Relaxed structures from a DFT study of an O vacancy near the interface of amorphous SiO2 on amorphous InGaZnO4 (model 2)

They can include metastable forms and reference structures, such as a clean host or a free molecule. Learned potentials proposed many of the starting structures, and made any amorphous part.

A reaction's end (Ga20HIn20O149Si35Zn20, charge +1), relaxed in r2SCAN:
245
Lattice="11 0 0 0 11 0 0 0 26.7144" pbc="T T T"
In 8.382 5.792 0.099
In 10.972 9.01 0.089
O 6.995 1.446 0.172
O 3.506 9.049 0.166
Zn 9.022 1.14 0.254
O 7.234 3.943 0.543
Zn 10.703 3.513 0.563
O 6.682 6.889 0.772
O 6.774 9.473 0.899
Zn 5.891 0.167 0.994
O 9.725 10.53 1.022
Ga 2.525 10.51 1.118
Zn 2.663 7.55 1.243
O 9.697 7.797 1.318
Zn 2.279 2.526 1.641
O 3.944 6.231 1.732
O 4.215 0.047 1.811
O 1.434 9.157 1.836
O 9.573 2.435 1.854
O 1 4.082 1.965
O 9.056 5.301 2.126
O 1.587 0.833 2.183
In 8.435 9.229 2.279
Zn 10.68 6.556 2.372
Zn 10.533 0.676 2.493
In 7.848 3.422 2.578
In 5.711 6.591 2.636
O 3.517 3.312 2.808
O 1.463 6.8 2.962
In 2.793 5.192 3.162
O 6.585 1.95 3.32
Ga 4.558 10.178 3.45
O 7.45 7.601 3.461
O 8.891 10.839 3.545
In 10.938 3.523 3.638
Ga 1.624 8.55 3.647
Zn 4.727 2.219 3.711
O 6.754 5.016 3.726
O 3.543 8.659 3.69
O 6.364 10.142 3.7
Ga 8.479 5.971 3.86
Zn 1.867 0.781 4.278
O 0.119 1.614 4.315
O 9.102 4.043 4.448
O 10.051 6.727 4.444
O 3.819 0.545 4.465
Ga 7.316 0.654 4.472
O 4.447 6.107 4.485
O 0.903 9.962 4.641
O 1.43 4.583 5.034
Zn 6.93 8.701 5.094
Zn 9.998 10.972 5.197
O 4.313 3.43 5.416
Ga 3.742 7.634 5.424
Ga 5.776 5.068 5.458
O 1.822 7.733 5.561
O 8.642 1.348 5.715
O 5.05 8.955 5.917
H 4.767 2.847 6.048
O 8.461 9.502 5.98
O 6.197 0.855 6.109
Ga 2.477 3.52 6.143
In 0.256 6.308 6.105
O 6.734 6.738 6.126
O 2.307 1.691 6.308
In 9.263 3.202 6.4
In 4.346 0.031 6.484
Ga 1.127 9.434 6.47
O 4.016 6.654 7.038
O 10.95 10.886 6.982
O 9.524 5.278 7.067
Zn 7.713 0.587 7.34
Ga 7.903 6.084 7.342
O 2.717 9.895 7.265
Zn 6.521 3.591 7.419
Ga 0.883 1.364 7.485
O 0.048 3.031 7.47
Zn 5.557 7.769 7.47
O 10.909 8.296 7.461
Ga 9.14 9.021 7.569
O 2.849 4.08 7.846
O 8.061 2.526 8.101
O 1.087 6.059 8.176
Ga 2.982 5.935 8.334
O 8.335 7.552 8.424
O 4.466 0.669 8.559
O 8.329 10.286 8.716
Zn 3.382 2.464 8.804
Zn 0.202 4.437 8.847
O 5.482 3.186 8.979
O 7.205 5.33 8.963
O 5.431 8.778 9.017
O 1.716 1.365 9.124
Ga 0.666 7.831 9.233
In 3.557 9.766 9.179
O 2.564 7.791 9.546
Ga 8.634 2.758 9.841
O 4.143 5.787 9.808
Ga 5.658 4.748 9.938
Ga 8.768 6.197 9.852
O 9.998 1.551 10.047
O 0.418 9.58 10.045
Zn 9.774 10.622 10.034
O 9.498 4.421 10.189
O 10.397 7.025 10.282
In 7.017 8.974 10.289
In 5.375 1.437 10.356
Ga 0.724 1.973 10.518
O 3.73 2.676 10.776
O 1.053 3.824 10.764
O 7.39 2.174 11.097
Ga 3.664 7.121 11.129
O 3.444 10.594 11.062
O 7.88 7.137 11.168
O 6.065 10.675 11.252
O 8.686 9.754 11.499
Ga 2.773 3.93 11.615
O 5.964 4.79 11.736
In 1.53 10.108 11.723
O 5.29 7.91 11.84
Zn 10.594 4.696 11.95
O 0.867 1.103 12.101
O 2.991 5.691 12.222
In 9.665 7.974 12.251
O 2.682 8.272 12.299
In 7.539 0.366 12.507
Zn 6.981 3.431 12.672
In 6.687 6.467 12.784
In 4.36 9.68 12.756
O 10.77 6.321 12.892
Zn 1.463 7.046 13.201
O 0.281 9.102 13.285
O 2.597 3.411 13.374
O 6.167 1.918 13.48
O 8.114 4.784 13.527
O 10.356 3.483 13.605
O 8.977 0.716 13.83
O 8.161 7.638 13.816
O 2.437 10.513 13.789
In 0.961 2.106 13.89
O 5.669 10.541 14.107
In 3.46 5.064 14.259
O 5.269 6.234 14.392
Si 1.131 9.874 14.474
Si 9.196 4.13 14.579
Si 5.619 1.045 14.744
O 0.17 0.095 14.992
Si 9.525 0.005 15.143
O 2.179 6.498 15.083
O 4.148 1.524 15.23
O 8.305 3.056 15.412
Si 8.164 8.133 15.36
O 8.974 9.517 15.357
O 4.02 8.257 15.592
O 1.654 2.517 15.718
Si 5.29 7.252 15.694
O 1.424 8.911 15.727
O 9.877 5.031 15.761
O 6.59 8.17 15.777
O 6.606 1.185 16.031
Si 2.519 7.776 16.048
Si 3.171 2.419 16.145
O 3.901 3.983 16.145
O 9.197 0.825 16.483
Si 7.993 1.895 16.487
O 8.853 7.239 16.491
O 5.084 6.237 16.938
Si 9.404 5.852 17.086
Si 4.654 4.759 17.425
O 2.549 7.54 17.627
O 3.162 1.949 17.674
O 5.923 3.914 17.864
O 8.241 5.085 17.907
O 7.979 2.449 17.999
O 10.558 6.198 18.162
O 0.744 0.782 18.417
Si 7.405 3.854 18.527
O 3.623 4.841 18.636
Si 2.014 1.771 18.797
Si 2.576 7.928 19.202
O 1.392 3.186 19.264
O 9.863 9.775 19.272
O 2.988 9.464 19.467
Si 10.849 0.055 19.577
Si 10.854 6.558 19.725
O 1.132 7.537 19.786
O 2.89 1.087 19.978
O 3.653 7.045 20.002
O 7.375 3.88 20.134
Si 3.79 5.452 20.141
O 9.912 1.138 20.361
O 0.117 5.15 20.504
O 9.688 7.429 20.455
Si 2.555 10.611 20.54
Si 9.286 8.992 20.622
O 0.957 10.518 20.644
Si 1.251 3.995 20.661
O 5.25 5.225 20.714
O 2.647 4.744 21.026
O 7.694 9.046 20.985
Si 6.485 4.445 21.371
Si 9.378 0.594 21.803
O 0.978 2.877 21.798
O 7.757 0.535 21.913
O 9.815 9.985 21.852
O 3.188 10.484 21.992
O 5.867 3.236 22.245
Si 7.232 10.007 22.241
O 7.317 5.475 22.263
O 5.641 9.864 22.337
O 10.018 1.53 22.95
Si 4.395 10.605 23.034
Si 0.444 2.27 23.187
O 4.874 1.099 23.402
O 9.601 4.98 23.399
O 8.798 7.394 23.388
Si 8.238 5.87 23.529
Si 5.31 2.627 23.614
O 7.829 9.726 23.735
O 1.359 1.209 24.03
O 3.955 3.368 24.181
O 0.454 3.477 24.251
O 0.921 6.008 24.293
Si 8.848 8.653 24.406
O 3.878 9.919 24.395
Si 10.757 4.897 24.497
O 6.467 2.812 24.751
O 3.185 7.355 24.822
O 7.538 5.614 24.935
O 10.283 9.16 24.873
Si 2.036 6.369 25.408
Si 3.979 8.659 25.387
O 5.554 8.295 25.467
Si 1.188 1.253 25.652
Si 3.462 3.521 25.71
O 8.135 8.15 25.811
O 2.747 4.954 25.923
O 10.206 4.922 26.048
O 10.769 1.817 26.21
O 2.368 2.355 26.241
O 1.515 10.803 26.281
Si 6.37 2.899 26.369
O 1.286 7.131 26.625
Si 6.708 8.227 26.563
O 4.76 3.16 26.662

A reaction's end (Ga20HIn20O149Si35Zn20, charge +1), relaxed in r2SCAN:
245
Lattice="11 0 0 0 11 0 0 0 26.7144" pbc="T T T"
In 8.359 5.795 0.068
In 10.944 9.067 0.07
Zn 8.988 1.193 0.228
O 6.945 1.476 0.156
O 3.505 9.098 0.156
O 7.2 3.972 0.523
Zn 10.694 3.545 0.613
O 6.67 6.918 0.727
Zn 5.843 0.166 0.908
O 6.752 9.489 0.901
O 9.698 10.587 1.014
Ga 2.509 10.563 1.099
Zn 2.603 7.614 1.216
O 9.677 7.856 1.314
Zn 2.3 2.581 1.718
O 3.881 6.269 1.652
O 4.197 0.118 1.779
O 9.506 2.445 1.796
O 1.406 9.219 1.808
O 0.963 4.108 2.048
O 8.985 5.363 2.107
O 1.602 0.878 2.181
In 8.436 9.269 2.267
Zn 10.536 0.757 2.442
Zn 10.613 6.605 2.394
In 5.652 6.678 2.536
In 7.841 3.465 2.554
O 1.408 6.892 2.938
O 3.461 3.364 2.992
In 2.714 5.277 3.115
O 6.597 2.036 3.406
Ga 4.519 10.318 3.432
O 7.376 7.645 3.479
Ga 1.577 8.645 3.628
O 8.895 10.82 3.585
O 6.638 5.076 3.657
O 3.478 8.835 3.743
O 6.317 10.232 3.743
In 10.953 3.637 3.814
Zn 4.777 2.383 3.908
Ga 8.4 5.99 3.861
O 0.098 1.663 4.231
Zn 1.879 0.877 4.287
Ga 7.35 0.684 4.45
O 9.026 4.082 4.417
O 4.303 6.333 4.353
O 9.987 6.737 4.432
O 3.84 0.661 4.512
O 0.875 10.055 4.629
O 1.479 4.673 5.066
Zn 6.84 8.744 5.056
Zn 10.095 0.128 5.161
Ga 5.524 5.25 5.235
O 1.73 7.809 5.534
Ga 3.644 7.772 5.464
O 4.579 3.669 5.581
O 8.614 1.281 5.748
O 5.068 8.95 5.977
Ga 2.692 3.647 6.093
In 0.21 6.365 6.105
O 6.163 0.976 6.218
O 2.256 1.854 6.234
O 6.59 6.436 6.202
O 8.214 9.495 6.162
In 8.777 3.254 6.44
In 4.334 0.006 6.495
Ga 1.052 9.49 6.474
Zn 6.048 2.912 6.797
O 3.94 6.659 6.982
O 10.974 10.966 6.961
O 9.555 5.338 7.138
O 2.709 9.823 7.215
Zn 7.792 0.265 7.302
Ga 0.81 1.526 7.41
O 10.672 2.962 7.436
Ga 7.722 5.65 7.42
O 10.828 8.294 7.442
Zn 5.565 7.665 7.505
Ga 8.991 8.734 7.612
O 2.857 4.102 7.852
O 1.064 6.058 8.162
O 7.973 2.067 8.443
Ga 2.971 5.939 8.355
O 8.089 7.312 8.374
O 4.388 0.579 8.559
H 7.036 2.408 8.592
Zn 10.909 4.512 8.578
Zn 3.416 2.459 8.738
O 5.585 2.975 8.747
O 8.366 10.039 8.82
O 1.697 1.502 9.039
O 5.41 8.722 9.034
O 7.231 5.07 9.144
Ga 0.657 7.774 9.213
In 3.516 9.662 9.157
O 2.58 7.691 9.518
O 4.229 5.731 9.758
Ga 5.589 4.454 9.941
Ga 8.701 6.11 9.864
O 0.537 9.545 10.009
Ga 8.716 2.652 10.052
Zn 9.825 10.5 10.051
O 10.046 1.43 10.231
O 9.566 4.341 10.214
O 10.297 7.059 10.203
In 7.015 8.879 10.329
In 5.271 1.236 10.392
Ga 0.766 1.974 10.523
O 4.001 2.907 10.661
O 1.136 3.766 10.892
O 3.523 10.618 11.03
Ga 3.765 7.036 11.106
O 7.359 2.111 11.191
O 7.901 7.079 11.207
O 6.102 10.578 11.32
Ga 2.84 3.894 11.645
O 8.722 9.699 11.556
In 1.599 10.079 11.724
O 5.934 4.703 11.757
O 5.353 7.846 11.847
Zn 10.681 4.655 11.946
O 1.056 1.091 12.092
O 3.046 5.663 12.234
O 2.761 8.249 12.22
In 9.682 7.925 12.266
In 7.588 0.325 12.537
Zn 6.92 3.364 12.735
O 10.851 6.306 12.827
In 6.726 6.366 12.789
In 4.423 9.619 12.757
Zn 1.544 7.028 13.159
O 0.354 9.054 13.271
O 2.757 3.328 13.39
O 6.169 1.828 13.541
O 8.127 4.703 13.537
O 10.406 3.454 13.622
O 9.039 0.706 13.842
O 8.206 7.546 13.842
O 2.512 10.437 13.786
In 1.027 2.095 13.878
O 5.689 10.45 14.165
In 3.534 5.029 14.266
O 5.325 6.202 14.41
Si 1.19 9.829 14.468
Si 9.221 4.071 14.588
Si 5.644 0.95 14.805
O 0.232 0.056 14.978
O 2.234 6.469 15.057
Si 9.585 10.97 15.141
O 4.18 1.435 15.309
O 9.024 9.478 15.319
O 8.344 2.993 15.43
Si 8.213 8.092 15.366
O 4.069 8.215 15.608
O 1.696 2.5 15.713
Si 5.346 7.219 15.712
O 1.467 8.871 15.728
O 9.884 4.998 15.763
O 6.643 8.139 15.8
Si 2.564 7.735 16.042
O 6.656 1.103 16.074
O 3.953 3.942 16.148
Si 3.206 2.386 16.164
O 9.253 0.769 16.497
Si 8.039 1.832 16.509
O 8.906 7.224 16.516
O 5.145 6.195 16.951
Si 9.422 5.816 17.092
Si 4.692 4.722 17.434
O 2.577 7.497 17.622
O 3.166 1.96 17.703
O 5.941 3.856 17.893
O 8.247 5.051 17.9
O 8.021 2.408 18.015
O 10.57 6.146 18.181
O 0.739 0.795 18.408
Si 7.432 3.812 18.535
O 3.638 4.834 18.624
Si 2.005 1.782 18.808
Si 2.583 7.922 19.187
O 1.384 3.199 19.271
O 9.836 9.792 19.256
O 2.998 9.461 19.442
Si 10.841 0.057 19.558
Si 10.861 6.562 19.729
O 1.128 7.556 19.759
O 2.866 1.085 19.994
O 3.644 7.042 20.008
O 7.403 3.854 20.146
Si 3.808 5.45 20.125
O 9.93 1.15 20.358
O 9.688 7.441 20.442
O 0.148 5.177 20.541
Si 2.542 10.594 20.521
Si 9.276 9.003 20.608
O 0.946 10.482 20.608
Si 1.269 4.007 20.67
O 5.286 5.244 20.662
O 2.684 4.728 21.024
O 7.684 9.061 20.974
Si 6.497 4.458 21.354
Si 9.386 0.607 21.795
O 0.99 2.888 21.803
O 9.808 9.993 21.842
O 7.762 0.559 21.893
O 3.163 10.458 21.98
O 5.837 3.283 22.244
O 7.326 5.498 22.238
Si 7.223 10.037 22.219
O 5.631 9.912 22.318
O 10.025 1.538 22.947
Si 4.372 10.635 23.011
Si 0.445 2.29 23.188
O 4.817 1.144 23.357
O 9.584 4.993 23.41
O 8.803 7.42 23.374
Si 8.232 5.898 23.511
Si 5.261 2.666 23.599
O 7.813 9.75 23.714
O 1.364 1.244 24.042
O 3.912 3.404 24.184
O 0.45 3.504 24.246
O 0.897 6.04 24.28
Si 8.845 8.688 24.38
O 3.873 9.965 24.388
Si 10.746 4.917 24.501
O 6.413 2.838 24.744
O 3.167 7.399 24.814
O 10.274 9.21 24.849
O 7.511 5.655 24.91
Si 2.009 6.418 25.392
O 5.545 8.342 25.446
Si 3.966 8.701 25.374
Si 1.173 1.304 25.661
Si 3.422 3.567 25.714
O 8.134 8.195 25.791
O 2.709 5.002 25.918
O 10.202 4.94 26.057
O 10.753 1.863 26.21
O 2.341 2.406 26.27
O 1.494 10.845 26.274
Si 6.323 2.932 26.36
Si 6.706 8.264 26.531
O 1.246 7.192 26.593
O 4.721 3.216 26.671

A reaction's end (Ga20HIn20O149Si35Zn20, charge +1), relaxed in r2SCAN:
245
Lattice="11 0 0 0 11 0 0 0 26.7144" pbc="T T T"
In 8.389 5.79 0.092
In 10.968 9.052 0.074
O 6.982 1.475 0.187
O 3.521 9.071 0.163
Zn 9.022 1.194 0.252
Zn 10.748 3.537 0.612
O 7.235 3.967 0.554
O 6.702 6.91 0.758
Zn 5.871 0.164 0.925
O 6.775 9.483 0.912
O 9.726 10.576 1.015
Ga 2.533 10.537 1.099
Zn 2.642 7.58 1.228
O 9.702 7.846 1.324
Zn 2.379 2.558 1.736
O 3.928 6.25 1.683
O 4.215 0.099 1.776
O 9.567 2.454 1.837
O 1.426 9.199 1.812
O 1.032 4.093 2.03
O 9.029 5.356 2.136
O 1.619 0.867 2.175
In 8.461 9.27 2.277
Zn 10.656 6.609 2.401
Zn 10.568 0.743 2.458
In 7.881 3.464 2.593
In 5.696 6.663 2.582
O 3.507 3.342 3.033
O 1.454 6.866 2.951
In 2.774 5.257 3.157
O 6.605 2.061 3.421
Ga 4.558 10.315 3.437
O 7.421 7.659 3.495
Ga 1.612 8.624 3.628
O 8.929 10.853 3.565
O 6.704 5.079 3.716
O 3.519 8.816 3.716
O 6.359 10.254 3.741
In 0.003 3.615 3.765
Ga 8.45 5.999 3.884
Zn 4.816 2.425 4.047
Zn 1.925 0.848 4.249
O 0.18 1.668 4.297
O 9.1 4.067 4.446
O 4.374 6.304 4.382
O 10.033 6.762 4.441
O 3.862 0.658 4.499
Ga 7.373 0.718 4.457
O 0.911 10.041 4.62
O 1.506 4.65 5.098
Zn 6.873 8.778 5.074
Zn 10.1 0.108 5.156
Ga 5.591 5.207 5.318
Ga 3.694 7.769 5.43
O 1.778 7.802 5.542
O 8.66 1.363 5.697
O 4.567 3.69 5.686
O 5.067 9.001 5.96
In 0.228 6.339 6.12
O 8.291 9.576 6.106
O 6.193 1.003 6.226
Ga 2.721 3.653 6.165
O 6.607 6.552 6.182
O 2.432 1.821 6.346
H 7.005 4.057 6.341
In 4.319 0.101 6.512
In 9.145 3.238 6.474
Ga 1.096 9.476 6.46
O 10.995 10.964 6.94
O 9.486 5.292 7
O 3.979 6.659 6.968
Zn 6.221 2.77 7.188
O 2.716 9.885 7.243
Zn 7.86 0.424 7.321
Ga 0.933 1.442 7.425
Ga 7.817 5.91 7.375
O 10.855 8.329 7.435
O 10.983 3.022 7.456
Zn 5.554 7.74 7.476
Ga 9.053 8.887 7.593
O 2.701 4.155 7.964
O 8.06 2.344 8.136
O 1.069 6.136 8.145
Ga 2.988 6.073 8.365
O 8.23 7.439 8.393
O 4.458 0.607 8.585
Zn 0.673 4.301 8.729
Zn 3.391 2.479 8.831
O 8.354 10.16 8.79
O 5.394 3.099 8.891
O 7.235 5.199 8.994
O 5.415 8.714 9.042
O 1.706 1.425 9.099
Ga 0.633 7.817 9.22
In 3.552 9.717 9.171
O 2.567 7.742 9.518
O 4.222 5.802 9.765
Ga 8.606 2.705 9.852
Ga 5.67 4.643 9.869
Ga 8.755 6.086 9.875
O 0.472 9.567 10.027
O 9.966 1.491 10.133
Zn 9.79 10.56 10.071
O 10.338 7.038 10.246
In 7.019 8.9 10.316
In 5.33 1.344 10.398
O 9.376 4.345 10.365
Ga 0.69 1.943 10.519
O 1.063 3.803 10.726
O 3.759 2.665 10.804
O 7.329 2.086 11.083
Ga 3.735 7.065 11.138
O 3.466 10.576 11.051
O 7.88 7.079 11.173
O 6.063 10.589 11.294
O 8.699 9.7 11.539
Ga 2.759 3.888 11.631
O 5.962 4.721 11.685
In 1.556 10.085 11.73
O 5.327 7.86 11.866
Zn 10.537 4.631 11.952
O 0.916 1.089 12.102
O 3.024 5.649 12.207
In 9.665 7.913 12.253
O 2.716 8.235 12.258
In 7.553 0.323 12.508
Zn 6.961 3.37 12.637
In 6.702 6.376 12.775
In 4.389 9.638 12.752
O 10.804 6.272 12.85
Zn 1.484 7.018 13.163
O 0.306 9.049 13.277
O 2.56 3.394 13.389
O 6.175 1.865 13.496
O 8.084 4.71 13.544
O 10.345 3.44 13.627
O 8.978 0.697 13.843
O 8.183 7.544 13.826
O 2.448 10.463 13.786
In 0.944 2.07 13.91
O 5.661 10.492 14.137
In 3.456 5.033 14.261
O 5.271 6.186 14.382
Si 1.138 9.832 14.471
Si 9.178 4.081 14.597
Si 5.622 0.998 14.759
O 0.171 0.054 14.982
O 2.175 6.472 15.069
Si 9.524 10.962 15.142
O 4.151 1.494 15.237
O 8.983 9.465 15.324
Si 8.169 8.082 15.353
O 8.315 3.009 15.454
O 4.024 8.217 15.573
O 1.657 2.473 15.734
Si 5.297 7.214 15.676
O 1.427 8.883 15.734
O 9.858 5.013 15.758
O 6.591 8.139 15.751
Si 2.525 7.744 16.038
O 6.603 1.138 16.053
O 3.905 3.955 16.145
Si 3.178 2.389 16.152
O 9.192 0.76 16.497
Si 7.992 1.838 16.513
O 8.831 7.211 16.52
O 5.102 6.206 16.929
Si 9.399 5.822 17.093
Si 4.667 4.731 17.422
O 2.567 7.515 17.619
O 3.178 1.938 17.686
O 5.932 3.881 17.866
O 8.259 5.034 17.926
O 7.974 2.392 18.026
O 10.559 6.179 18.161
O 0.752 0.781 18.415
Si 7.41 3.809 18.538
O 3.639 4.829 18.635
Si 2.022 1.767 18.802
Si 2.584 7.92 19.19
O 1.401 3.184 19.267
O 9.858 9.783 19.268
O 3 9.457 19.456
Si 10.857 0.052 19.571
Si 10.859 6.556 19.718
O 1.135 7.539 19.767
O 2.889 1.079 19.988
O 3.656 7.041 19.999
O 7.372 3.848 20.147
Si 3.804 5.449 20.135
O 9.939 1.142 20.367
O 9.694 7.433 20.448
O 0.132 5.156 20.509
Si 2.559 10.596 20.533
Si 9.289 8.996 20.617
O 0.962 10.493 20.631
Si 1.264 3.998 20.661
O 5.267 5.234 20.705
O 2.665 4.74 21.024
O 7.698 9.057 20.983
Si 6.491 4.447 21.373
Si 9.401 0.598 21.807
O 0.991 2.885 21.803
O 7.778 0.551 21.91
O 9.822 9.984 21.852
O 3.186 10.47 21.99
Si 7.24 10.027 22.232
O 5.856 3.26 22.265
O 7.332 5.478 22.258
O 5.649 9.901 22.328
O 10.044 1.526 22.959
Si 4.393 10.624 23.027
Si 0.462 2.283 23.194
O 4.846 1.125 23.398
O 9.6 4.984 23.42
O 8.807 7.405 23.385
Si 8.243 5.882 23.527
Si 5.29 2.649 23.627
O 7.83 9.738 23.727
O 1.387 1.24 24.048
O 3.942 3.393 24.204
O 0.467 3.495 24.253
O 0.916 6.028 24.292
Si 8.859 8.672 24.392
O 3.891 9.936 24.394
Si 10.763 4.908 24.51
O 6.442 2.828 24.772
O 3.192 7.373 24.822
O 7.534 5.638 24.933
O 10.293 9.186 24.855
Si 2.03 6.399 25.404
Si 3.989 8.676 25.383
O 5.567 8.318 25.465
Si 1.201 1.292 25.669
Si 3.452 3.554 25.732
O 8.153 8.181 25.806
O 2.729 4.984 25.934
O 10.223 4.93 26.068
O 10.783 1.855 26.223
O 2.375 2.386 26.282
O 1.518 10.83 26.275
Si 6.356 2.929 26.389
O 1.273 7.173 26.608
Si 6.727 8.25 26.553
O 4.75 3.211 26.694

A reaction's end (Ga20HIn20O149Si35Zn20, charge +1), relaxed in r2SCAN:
245
Lattice="11 0 0 0 11 0 0 0 26.7144" pbc="T T T"
In 8.402 5.792 0.082
In 10.976 9.046 0.058
Zn 9.03 1.181 0.232
O 6.988 1.468 0.16
O 3.529 9.064 0.153
O 7.244 3.962 0.535
Zn 10.75 3.528 0.613
O 6.7 6.905 0.729
Zn 5.882 0.164 0.915
O 6.779 9.478 0.896
O 9.733 10.564 1.002
Ga 2.542 10.531 1.089
Zn 2.64 7.579 1.219
O 9.707 7.826 1.296
Zn 2.379 2.55 1.74
O 3.921 6.24 1.664
O 4.228 0.087 1.768
O 9.564 2.43 1.81
O 1.434 9.193 1.802
O 1.033 4.078 2.039
O 9.039 5.343 2.116
O 1.632 0.854 2.166
In 8.467 9.25 2.257
Zn 10.575 0.733 2.442
Zn 10.655 6.601 2.396
In 5.693 6.654 2.547
In 7.892 3.447 2.568
O 3.511 3.329 3.045
O 1.449 6.865 2.951
In 2.766 5.249 3.135
O 6.634 2.015 3.389
Ga 4.563 10.294 3.425
O 7.421 7.638 3.46
Ga 1.617 8.623 3.622
O 8.945 10.807 3.566
O 6.696 5.058 3.669
O 3.52 8.803 3.72
O 6.362 10.214 3.736
In 0.015 3.618 3.799
Ga 8.446 5.987 3.855
Zn 4.848 2.388 3.995
Zn 1.932 0.845 4.252
O 0.178 1.653 4.263
Ga 7.388 0.669 4.436
O 9.095 4.066 4.432
O 4.347 6.29 4.371
O 10.025 6.739 4.441
O 3.872 0.643 4.488
O 0.916 10.034 4.621
Zn 10.127 0.115 5.15
O 1.552 4.643 5.08
Zn 6.866 8.722 5.063
Ga 5.594 5.22 5.266
Ga 3.692 7.752 5.448
O 1.776 7.799 5.548
O 8.652 1.301 5.698
O 4.685 3.639 5.674
O 5.067 8.976 5.965
Ga 2.784 3.632 6.119
In 0.273 6.339 6.099
O 6.617 6.56 6.117
O 8.251 9.513 6.146
O 6.192 0.961 6.219
O 2.402 1.82 6.314
In 4.332 0.042 6.488
In 8.982 3.226 6.459
Ga 1.081 9.478 6.468
O 0.005 10.968 6.945
O 3.976 6.667 6.996
Zn 6.199 2.773 7.077
O 9.65 5.313 7.136
Ga 7.797 5.664 7.221
O 2.711 9.867 7.236
Zn 7.851 0.325 7.309
Ga 0.903 1.48 7.415
O 10.852 2.977 7.449
O 10.844 8.307 7.449
Zn 5.588 7.701 7.489
Ga 9.002 8.741 7.597
O 2.849 4.119 7.885
O 8.009 2.224 8.2
O 1.089 6.095 8.197
Ga 2.972 5.968 8.342
O 8.136 7.251 8.303
O 4.408 0.62 8.564
Zn 0.027 4.492 8.651
Zn 3.37 2.449 8.756
O 8.337 10.021 8.814
O 5.498 3.042 8.885
H 7.166 4.157 8.882
O 7.094 5.116 9.032
O 5.408 8.744 9.022
O 1.701 1.442 9.096
Ga 0.654 7.81 9.216
In 3.528 9.714 9.167
O 2.564 7.78 9.549
O 4.145 5.81 9.801
Ga 8.727 6.13 9.789
Ga 8.635 2.588 9.879
O 0.472 9.553 10.049
O 9.447 4.34 10.145
Ga 5.241 4.39 10.138
Zn 9.772 10.481 10.06
O 9.976 1.409 10.201
O 10.301 7.063 10.205
In 5.354 1.318 10.327
In 6.961 8.896 10.354
Ga 0.687 1.95 10.513
O 3.909 2.979 10.739
O 1.003 3.782 10.813
O 3.473 10.63 11.046
O 7.337 2.113 11.134
O 7.855 7.048 11.135
Ga 3.676 7.106 11.134
O 6.057 10.618 11.305
O 8.66 9.686 11.567
Ga 2.653 3.926 11.669
In 1.558 10.099 11.733
O 5.892 4.712 11.817
O 5.308 7.884 11.849
Zn 10.531 4.641 11.926
O 0.983 1.112 12.099
O 2.962 5.687 12.236
In 9.65 7.917 12.236
O 2.711 8.274 12.287
In 7.546 0.33 12.536
Zn 6.959 3.373 12.71
O 10.789 6.286 12.816
In 6.686 6.4 12.77
In 4.376 9.669 12.762
Zn 1.47 7.031 13.188
O 0.306 9.051 13.286
O 2.618 3.372 13.408
O 6.168 1.859 13.524
O 8.121 4.731 13.516
O 10.361 3.45 13.615
O 9.004 0.725 13.829
O 8.164 7.566 13.812
O 2.452 10.478 13.799
In 0.957 2.075 13.912
O 5.668 10.488 14.154
In 3.488 5.046 14.258
O 5.282 6.214 14.394
Si 1.143 9.836 14.476
Si 9.195 4.09 14.585
Si 5.621 0.992 14.787
O 0.179 0.061 14.985
O 2.19 6.48 15.07
Si 9.533 10.983 15.134
O 4.15 1.481 15.263
Si 8.173 8.1 15.342
O 8.964 9.496 15.305
O 8.304 3.023 15.425
O 4.032 8.232 15.596
O 1.657 2.483 15.738
Si 5.305 7.229 15.697
O 1.433 8.886 15.738
O 9.872 5.008 15.756
O 6.607 8.143 15.781
Si 2.531 7.75 16.046
O 6.612 1.144 16.07
O 3.91 3.961 16.145
Si 3.177 2.398 16.158
O 9.206 0.788 16.486
Si 8.002 1.861 16.505
O 8.883 7.233 16.483
O 5.104 6.21 16.938
Si 9.408 5.836 17.081
Si 4.666 4.735 17.427
O 2.564 7.512 17.625
O 3.176 1.954 17.693
O 5.93 3.882 17.868
O 8.236 5.075 17.895
O 8.002 2.432 18.01
O 10.56 6.174 18.162
O 0.751 0.787 18.41
Si 7.415 3.839 18.526
O 3.635 4.833 18.637
Si 2.018 1.775 18.804
Si 2.581 7.923 19.194
O 1.395 3.192 19.264
O 9.857 9.786 19.257
O 2.998 9.46 19.452
Si 10.855 0.054 19.565
Si 10.857 6.558 19.719
O 1.13 7.544 19.768
O 2.884 1.085 19.988
O 3.651 7.043 20.005
O 7.387 3.876 20.135
Si 3.802 5.452 20.138
O 9.935 1.144 20.36
O 9.687 7.435 20.437
O 0.132 5.161 20.513
Si 2.557 10.6 20.53
Si 9.286 8.998 20.606
O 0.959 10.495 20.624
Si 1.262 4.001 20.663
O 5.269 5.239 20.701
O 2.665 4.739 21.027
O 7.694 9.061 20.967
Si 6.497 4.455 21.366
Si 9.398 0.599 21.8
O 0.989 2.881 21.796
O 9.82 9.985 21.84
O 7.775 0.553 21.899
O 3.184 10.473 21.985
O 5.863 3.259 22.247
Si 7.237 10.028 22.221
O 7.336 5.484 22.253
O 5.646 9.899 22.318
O 10.045 1.522 22.953
Si 4.394 10.625 23.02
Si 0.464 2.277 23.188
O 4.854 1.126 23.384
O 9.607 4.983 23.412
O 8.818 7.408 23.37
Si 8.253 5.886 23.519
Si 5.297 2.65 23.611
O 7.833 9.738 23.712
O 1.392 1.234 24.037
O 3.948 3.391 24.19
O 0.472 3.49 24.244
O 0.924 6.022 24.279
Si 8.867 8.676 24.376
O 3.89 9.94 24.386
Si 10.77 4.903 24.503
O 6.451 2.833 24.752
O 3.199 7.371 24.807
O 10.3 9.191 24.838
O 7.546 5.645 24.925
Si 2.038 6.395 25.39
O 5.573 8.323 25.442
Si 3.993 8.674 25.37
Si 1.211 1.286 25.66
Si 3.459 3.549 25.72
O 8.16 8.188 25.789
O 2.737 4.98 25.921
O 10.234 4.921 26.061
O 10.793 1.848 26.211
O 2.385 2.38 26.27
O 1.529 10.823 26.264
Si 6.365 2.926 26.37
Si 6.731 8.25 26.531
O 1.28 7.17 26.592
O 4.759 3.206 26.678
